Relaxed structures from a DFT study of an O vacancy near the interface of SiO2 on the polar faces of 4H-SiC

They can include metastable forms and reference structures, such as a clean host or a free molecule. Learned potentials proposed many of the starting structures, and made any amorphous part.

A periodic cell (C182H16O125Si240, charge -2), relaxed in HSE06:
563
Lattice="10.6704 11.089 0 -11.524 11.089 0 -0.8096 0.6209 25.9901" pbc="T T T"
C 4.058 4.638 0.538
C 3.626 15.724 0.52
C 2.735 18.718 0.645
C -1.102 3.063 0.738
C -4.941 6.862 0.721
C 6.144 6.862 0.729
C 3.16 7.624 0.665
C -2.825 9.033 0.717
C 8.265 9.034 0.724
C -6.594 12.723 0.654
C 4.506 12.719 0.665
C 0.537 16.393 0.742
C 1.888 2.383 0.759
C 1.04 5.351 0.828
C -1.885 6.045 0.8
C 0.18 8.289 0.832
C -5.797 9.818 0.797
C 5.299 9.812 0.807
C -8.789 10.574 0.767
C 2.313 10.559 0.782
C -0.68 11.206 0.789
C 10.418 11.217 0.773
C -3.567 12.138 0.757
C 7.517 12.123 0.775
C 1.456 13.472 0.781
C -1.514 14.145 0.812
C -4.497 14.983 0.803
C 6.597 14.978 0.805
C -2.346 17.162 0.824
C -0.249 19.387 0.819
Si 2.703 5.836 1.207
Si -7.974 13.975 1.207
Si 3.199 13.985 1.246
Si 2.32 16.948 1.184
Si 0.673 3.629 1.251
Si -3.217 7.303 1.34
Si -6.222 8.089 1.344
Si -4.068 10.326 1.286
Si 7.025 10.327 1.3
Si -5.811 16.213 1.317
Si 5.31 16.218 1.309
Si -2.345 4.314 1.391
Si -0.154 6.526 1.417
Si 4.857 8.08 1.355
Si 1.886 8.807 1.365
Si -1.111 9.489 1.394
Si 4.029 11.039 1.378
Si -7.076 11.055 1.362
Si 1.029 11.749 1.397
Si -10.054 11.839 1.355
Si -4.948 13.268 1.363
Si 6.167 13.266 1.381
Si 0.176 14.671 1.403
Si -2.796 15.413 1.407
Si -0.659 17.685 1.449
Si -3.683 18.415 1.363
Si 1.463 19.933 1.351
Si -1.543 20.612 1.383
Si -1.455 1.392 1.486
Si -1.898 12.455 1.518
C 2.321 16.934 3.136
C 0.607 3.616 3.243
C 2.793 5.857 3.185
C -3.218 7.318 3.233
C -6.222 8.075 3.228
C 4.881 8.076 3.242
C -4.066 10.314 3.204
C 7.031 10.314 3.214
C -7.067 11.041 3.247
C -7.892 13.994 3.179
C 3.192 13.989 3.175
C -5.789 16.205 3.221
C 5.296 16.204 3.21
C -3.649 18.412 3.249
C 1.475 19.899 3.242
C -2.363 4.358 3.271
C -0.234 6.588 3.309
C 1.903 8.807 3.254
C -1.102 9.526 3.276
C 4.032 11.037 3.259
C -10.062 11.752 3.271
C 1.039 11.759 3.277
C 9.175 12.488 3.33
C -4.932 13.244 3.252
C 6.161 13.244 3.263
C 0.191 14.7 3.28
C -2.788 15.45 3.279
C -0.65 17.665 3.302
C -1.526 20.616 3.268
C -1.924 12.481 3.351
Si 2.33 4.129 3.8
Si -4.502 8.569 3.831
Si 6.589 8.576 3.846
Si -8.351 12.284 3.846
Si 1.914 15.218 3.827
Si 4.02 17.435 3.828
Si 0.22 1.92 3.899
Si -0.636 4.846 3.875
Si -3.652 5.594 3.85
Si 4.454 6.342 3.854
Si 1.497 7.057 3.853
Si -1.509 7.798 3.891
Si -7.495 9.317 3.864
Si 3.603 9.303 3.876
Si 0.616 10.021 3.888
Si -2.374 10.751 3.906
Si 8.73 10.766 3.895
Si -5.361 11.522 3.862
Si 5.742 11.52 3.872
Si 2.756 12.268 3.864
Si -0.218 12.985 3.93
Si -3.232 13.725 3.897
Si 7.878 13.729 3.89
Si -6.226 14.481 3.851
Si 4.882 14.48 3.853
Si -1.081 15.938 3.899
Si -4.09 16.687 3.863
Si 1.069 18.17 3.853
Si -1.945 18.903 3.891
Si 0.191 21.132 3.879
C 2.342 4.127 5.737
C -3.657 5.599 5.749
C -4.509 8.567 5.737
C 6.592 8.57 5.748
C 1.917 15.217 5.741
C 4.025 17.435 5.734
C 0.199 1.9 5.794
C -0.657 4.854 5.774
C 4.466 6.35 5.759
C 1.493 7.077 5.76
C -1.519 7.814 5.782
C -7.492 9.307 5.763
C 3.608 9.306 5.774
C 0.619 10.032 5.786
C -2.376 10.758 5.788
C 8.724 10.76 5.782
C -5.356 11.509 5.76
C 5.741 11.508 5.766
C -8.341 12.264 5.763
C 2.756 12.264 5.769
C -0.227 12.989 5.805
C -3.228 13.724 5.78
C 7.869 13.724 5.776
C -6.208 14.475 5.76
C 4.883 14.473 5.754
C -1.081 15.941 5.779
C -4.078 16.688 5.758
C 1.067 18.165 5.752
C -1.94 18.9 5.777
C 0.193 21.118 5.782
Si 0.64 3.632 6.367
Si -2.365 4.365 6.366
Si 2.764 5.842 6.377
Si -0.217 6.579 6.363
Si -3.233 7.33 6.359
Si -6.214 8.072 6.366
Si 4.888 8.069 6.38
Si 1.906 8.795 6.39
Si -1.09 9.532 6.4
Si -4.086 10.28 6.392
Si 7.018 10.282 6.395
Si -7.065 11.033 6.385
Si 4.037 11.026 6.393
Si -10.045 11.764 6.392
Si 1.054 11.757 6.405
Si -1.948 12.486 6.386
Si 9.158 12.49 6.378
Si -4.942 13.23 6.378
Si 6.161 13.23 6.376
Si -7.916 13.987 6.378
Si 3.186 13.984 6.388
Si 0.214 14.72 6.381
Si -2.797 15.453 6.375
Si -5.791 16.202 6.369
Si 5.304 16.204 6.358
Si 2.335 16.936 6.381
Si -0.643 17.672 6.369
Si -3.659 18.42 6.364
Si 1.479 19.892 6.386
Si -1.512 20.626 6.395
C -0.212 6.585 8.248
C -3.237 7.335 8.24
C 5.299 16.204 8.245
C -0.638 17.674 8.249
C -3.661 18.425 8.243
C 0.645 3.631 8.258
C -2.367 4.36 8.252
C 2.761 5.844 8.284
C -6.211 8.067 8.266
C 4.888 8.07 8.277
C -9.189 8.8 8.281
C 1.908 8.8 8.286
C -1.086 9.539 8.288
C -4.084 10.281 8.289
C 7.015 10.284 8.291
C -7.063 11.024 8.288
C 4.035 11.025 8.293
C -10.045 11.762 8.292
C 1.053 11.762 8.298
C -1.947 12.482 8.261
C 9.15 12.483 8.258
C -4.942 13.216 8.265
C 6.154 13.219 8.263
C -7.91 13.977 8.287
C 3.187 13.977 8.29
C 0.219 14.72 8.262
C -2.791 15.448 8.256
C -5.794 16.203 8.255
C 2.333 16.933 8.282
C -1.513 20.628 8.285
Si -1.054 3.109 8.842
Si -1.933 6.117 8.819
Si -1.483 14.196 8.848
Si -4.532 14.947 8.836
Si 6.567 14.95 8.832
Si -2.361 17.207 8.823
Si 1.054 5.348 8.904
Si -4.933 6.834 8.884
Si -7.908 7.569 8.912
Si 3.189 7.567 8.914
Si 0.199 8.301 8.898
Si -2.801 9.047 8.899
Si -5.79 9.787 8.917
Si 5.31 9.788 8.922
Si -8.766 10.527 8.91
Si 2.332 10.524 8.915
Si -11.76 11.271 8.902
Si -0.664 11.268 8.907
Si -3.65 12.008 8.913
Si 7.45 12.011 8.912
Si -6.643 12.744 8.935
Si 4.457 12.744 8.938
Si -9.614 13.494 8.917
Si 1.484 13.492 8.924
Si -7.49 15.699 8.914
Si 3.608 15.7 8.915
Si 0.627 16.438 8.908
Si -5.359 17.923 8.889
Si -0.228 19.394 8.897
Si -3.226 20.139 8.901
C -1.043 3.094 10.707
C -1.935 6.122 10.67
C -1.47 14.182 10.71
C -4.539 14.936 10.688
C 6.556 14.938 10.684
C -2.36 17.211 10.673
C 1.053 5.343 10.818
C -4.932 6.831 10.784
C -7.904 7.569 10.82
C 3.194 7.569 10.823
C 0.194 8.296 10.791
C -2.802 9.046 10.796
C -5.788 9.785 10.825
C 5.31 9.787 10.828
C -8.769 10.525 10.802
C 2.328 10.526 10.806
C -11.765 11.276 10.797
C -0.668 11.275 10.8
C -3.645 12.012 10.826
C 7.452 12.014 10.825
C -9.615 13.5 10.828
C 1.482 13.5 10.831
C -7.485 15.699 10.825
C 3.612 15.699 10.823
C 0.626 16.432 10.819
C -5.357 17.921 10.787
C -0.232 19.385 10.79
C -3.228 20.136 10.797
C -6.643 12.74 10.868
C 4.453 12.741 10.87
Si -2.364 4.355 11.085
Si -2.791 15.444 11.088
Si -1.509 1.428 11.447
Si 0.604 3.623 11.45
Si -5.325 5.094 11.383
Si 2.765 5.844 11.448
Si -0.257 6.561 11.39
Si -3.215 7.299 11.381
Si -9.2 8.801 11.413
Si 1.897 8.8 11.415
Si -1.084 9.542 11.39
Si -4.077 10.28 11.435
Si 7.021 10.282 11.436
Si -10.052 11.767 11.402
Si 1.045 11.765 11.405
Si -4.918 13.253 11.447
Si 6.179 13.255 11.446
Si -5.752 16.182 11.383
Si 2.338 16.934 11.449
Si -0.684 17.651 11.392
Si -3.641 18.39 11.383
Si -1.51 20.634 11.389
Si -6.196 8.061 11.458
Si 4.902 8.062 11.46
Si -7.076 10.999 11.475
Si 4.022 11 11.477
Si -1.937 12.514 11.451
Si -7.923 13.991 11.495
Si 3.174 13.991 11.497
Si 0.177 14.711 11.454
C -2.358 4.337 12.809
C -2.784 15.426 12.812
C -5.28 5.081 13.265
C -0.285 6.53 13.292
C -3.197 7.267 13.277
C -9.219 8.796 13.29
C 1.878 8.795 13.291
C -1.082 9.556 13.261
C -4.077 10.278 13.324
C 7.02 10.28 13.326
C -10.048 11.767 13.261
C 1.048 11.766 13.264
C -5.705 16.17 13.264
C -0.711 17.62 13.293
C -3.622 18.357 13.279
C -1.507 20.647 13.26
C -1.514 1.452 13.427
C 0.564 3.626 13.406
C 2.785 5.859 13.355
C -6.179 8.054 13.402
C 4.92 8.056 13.403
C -7.078 10.979 13.401
C 4.018 10.98 13.401
C -1.942 12.54 13.43
C -4.902 13.266 13.38
C 6.194 13.267 13.381
C 0.136 14.714 13.408
C 2.357 16.947 13.355
C -7.941 14.01 13.46
C 3.154 14.01 13.463
Si -0.904 4.792 13.837
Si -3.459 5.435 13.784
Si -1.502 7.812 13.838
Si -1.33 15.881 13.839
Si -3.885 16.525 13.785
Si -1.927 18.903 13.838
Si -2.741 2.881 13.868
Si -6.542 6.297 13.915
Si 4.556 6.298 13.914
Si 1.42 7.07 13.888
Si -10.48 10.046 13.877
Si 0.617 10.044 13.878
Si -2.369 10.772 13.925
Si 8.73 10.775 13.924
Si -3.168 13.97 13.869
Si 0.994 18.16 13.888
Si 0.224 1.873 13.987
Si 2.247 4.196 14.035
Si -4.434 8.524 13.952
Si 6.665 8.526 13.954
Si -7.542 9.214 14.029
Si 3.556 9.215 14.028
Si -5.354 11.517 13.96
Si 5.741 11.518 13.96
Si -8.364 12.236 13.957
Si 2.732 12.235 13.96
Si -0.203 12.96 13.99
Si -6.175 14.504 13.954
Si 4.921 14.504 13.956
Si 1.818 15.286 14.037
C -2.377 4.406 15.126
C -2.804 15.496 15.128
H 1.259 7.141 15.336
H 0.835 18.231 15.336
O -6.307 6.161 15.545
O 4.798 6.163 15.543
O -1.559 7.938 15.469
O -10.429 10.213 15.523
O 0.666 10.209 15.524
O -1.982 19.03 15.469
O 0.426 1.656 15.649
O -4.107 8.556 15.584
O 6.994 8.558 15.585
O -7.772 8.937 15.649
O 3.327 8.943 15.648
O -2.364 10.505 15.556
O 8.736 10.509 15.555
O -5.457 11.525 15.578
O 5.627 11.526 15.576
O -8.575 12.114 15.588
O 2.52 12.112 15.591
O -6.008 14.72 15.585
O 5.082 14.718 15.587
O 1.994 4.483 15.652
O -0.002 12.741 15.652
O 1.56 15.575 15.654
Si -2.613 8.994 16.119
Si -3.034 20.087 16.118
H -2.395 4.446 16.211
Si -9.999 11.631 16.213
Si 1.097 11.625 16.217
H -2.822 15.536 16.213
Si -6.335 16.006 16.509
Si 4.753 16.003 16.513
H -0.71 1.766 17.08
Si 2.403 5.136 17.085
O 2.447 6.75 17.074
Si -8.029 8.246 17.108
Si 3.077 8.246 17.105
Si -5.31 11.831 17.141
Si 5.784 11.831 17.139
H -1.133 12.849 17.076
Si 1.967 16.225 17.089
O 2.009 17.839 17.085
O -4.076 12.851 17.326
O 7.011 12.86 17.312
O -7.641 15.663 17.394
O 3.446 15.661 17.397
O -4.836 5.275 17.649
O -5.252 16.371 17.644
O -2.354 8.93 17.686
O 4.45 12.537 17.742
O -6.643 12.551 17.728
O -2.771 20.023 17.685
O -6.577 8.187 17.8
O 4.534 8.185 17.788
O -9.881 11.49 17.814
O 1.212 11.477 17.817
O -1.096 1.535 17.934
O -5.045 10.401 17.863
O 6.067 10.4 17.854
O -1.508 12.629 17.938
O -9.027 9.097 18.057
O 2.079 9.089 18.058
O 1.513 4.599 18.319
O 1.076 15.679 18.322
Si -2.919 13.23 18.387
Si 8.166 13.232 18.379
O -2.402 3.765 18.503
O -2.818 14.853 18.51
Si -5.532 9.067 18.646
Si 5.576 9.067 18.635
O -2.163 6.467 18.708
O -2.585 17.55 18.688
Si -2.718 7.976 18.934
Si -9.625 10.32 18.935
Si 1.47 10.305 18.939
Si -3.133 19.06 18.925
O -4.329 8.067 19.039
O -4.743 19.16 19.038
Si -6.971 13.306 19.128
Si 4.114 13.296 19.138
Si -5.228 5.027 19.244
Si -5.648 16.123 19.238
O -8.526 13.708 19.261
O 2.555 13.693 19.262
O -6.031 14.567 19.391
O 5.046 14.564 19.399
Si -2.411 5.057 19.483
Si -2.834 16.15 19.48
Si 1.889 3.72 19.644
Si 1.453 14.798 19.646
H -6.278 5.923 19.718
O 0.069 9.994 19.665
H -6.702 17.014 19.712
O -0.359 21.103 19.659
O -3.343 12.527 19.778
O 7.729 12.518 19.762
O -6.241 9.555 19.997
O 4.859 9.556 19.979
O 0.533 2.993 20.139
O -3.887 5.216 20.127
O -8.586 10.664 20.148
O -4.308 16.316 20.124
O 2.507 10.649 20.153
O 0.097 14.093 20.176
O -2.06 8.587 20.257
O -6.561 12.25 20.265
O 4.517 12.247 20.284
O -2.454 19.644 20.251
O -1.314 4.822 20.632
O -1.742 15.93 20.64
Si -7.041 10.772 20.674
Si 4.053 10.757 20.673
Si -1.005 9.662 20.832
Si -1.431 20.753 20.818
O 2.428 4.661 20.871
O 2.006 15.739 20.87
Si -0.505 3.561 21.259
O 9.219 10.936 21.292
O -1.841 10.962 21.31
Si -2.846 12.234 21.284
Si 8.233 12.223 21.267
Si -0.942 14.676 21.288
O -1.545 2.42 21.684
O -1.98 13.536 21.725
O 1.001 6.653 21.793
O 0.622 17.769 21.761
O -0.254 8.976 22.083
O -0.659 20.083 22.07
Si 1.641 5.217 22.194
O -6.586 10.702 22.221
O 4.517 10.663 22.216
O -4.171 12.011 22.2
O 6.907 12.008 22.185
Si 1.229 16.322 22.178
O 0.423 4.152 22.452
O -0.01 15.289 22.479
Si 0.128 7.581 22.8
Si -0.225 18.707 22.776
Si -5.473 11.538 23.077
Si 5.617 11.521 23.067
O -1.232 6.778 23.191
O -1.549 17.868 23.226
O 2.511 5.47 23.526
O 2.107 16.567 23.509
O -6.265 12.688 23.844
O 4.773 12.659 23.805
O -2.66 4.398 24.035
O 1.09 7.86 24.079
O -2.697 15.553 24.135
O 0.734 18.973 24.05
O -7.398 14.797 24.244
O -1.486 2.014 24.29
O -6.045 6.007 24.323
O -7.161 8.216 24.3
O -4.411 8.235 24.325
O 3.891 8.175 24.304
O -8.786 10.111 24.347
O 2.315 10.072 24.346
O -4.938 10.635 24.288
O 6.16 10.659 24.3
O -11.121 11.313 24.332
O -8.845 12.635 24.317
O -1.774 13.13 24.343
O 3.683 14.784 24.254
O -6.478 17.087 24.336
O -4.882 19.344 24.319
Si -1.641 5.695 24.354
O -2.396 10.394 24.359
O -0.011 11.274 24.358
O 2.211 12.644 24.39
O -2.818 21.459 24.371
Si -1.94 16.967 24.505
Si 3.247 16.259 24.628
H -0.408 5.021 24.703
Si -7.873 16.254 24.655
Si 2.385 8.522 24.808
Si -8.668 8.574 24.789
Si -7.441 13.299 24.763
Si 3.656 13.283 24.77
Si -5.787 7.522 24.85
Si 5.282 7.515 24.855
Si -3.782 9.675 24.859
Si 7.305 9.678 24.862
Si 1.489 11.306 24.932
Si -9.623 11.363 24.918
Si -1.474 11.639 24.921
Si 9.607 11.664 24.906
Si -2.439 3.112 25.03
Si -2.733 14.215 25.084
O -0.532 16.755 25.321
O -2.481 6.667 25.367
O -4.073 13.229 25.371
O 6.911 13.208 25.382
O -2.974 17.86 25.379
H -0.643 8.853 25.728
H -6.636 10.448 25.695
H 4.459 10.438 25.704
H 0.564 14.098 25.677
H -5.285 15.599 25.698
H 5.817 15.58 25.702
H -1.081 19.968 25.715
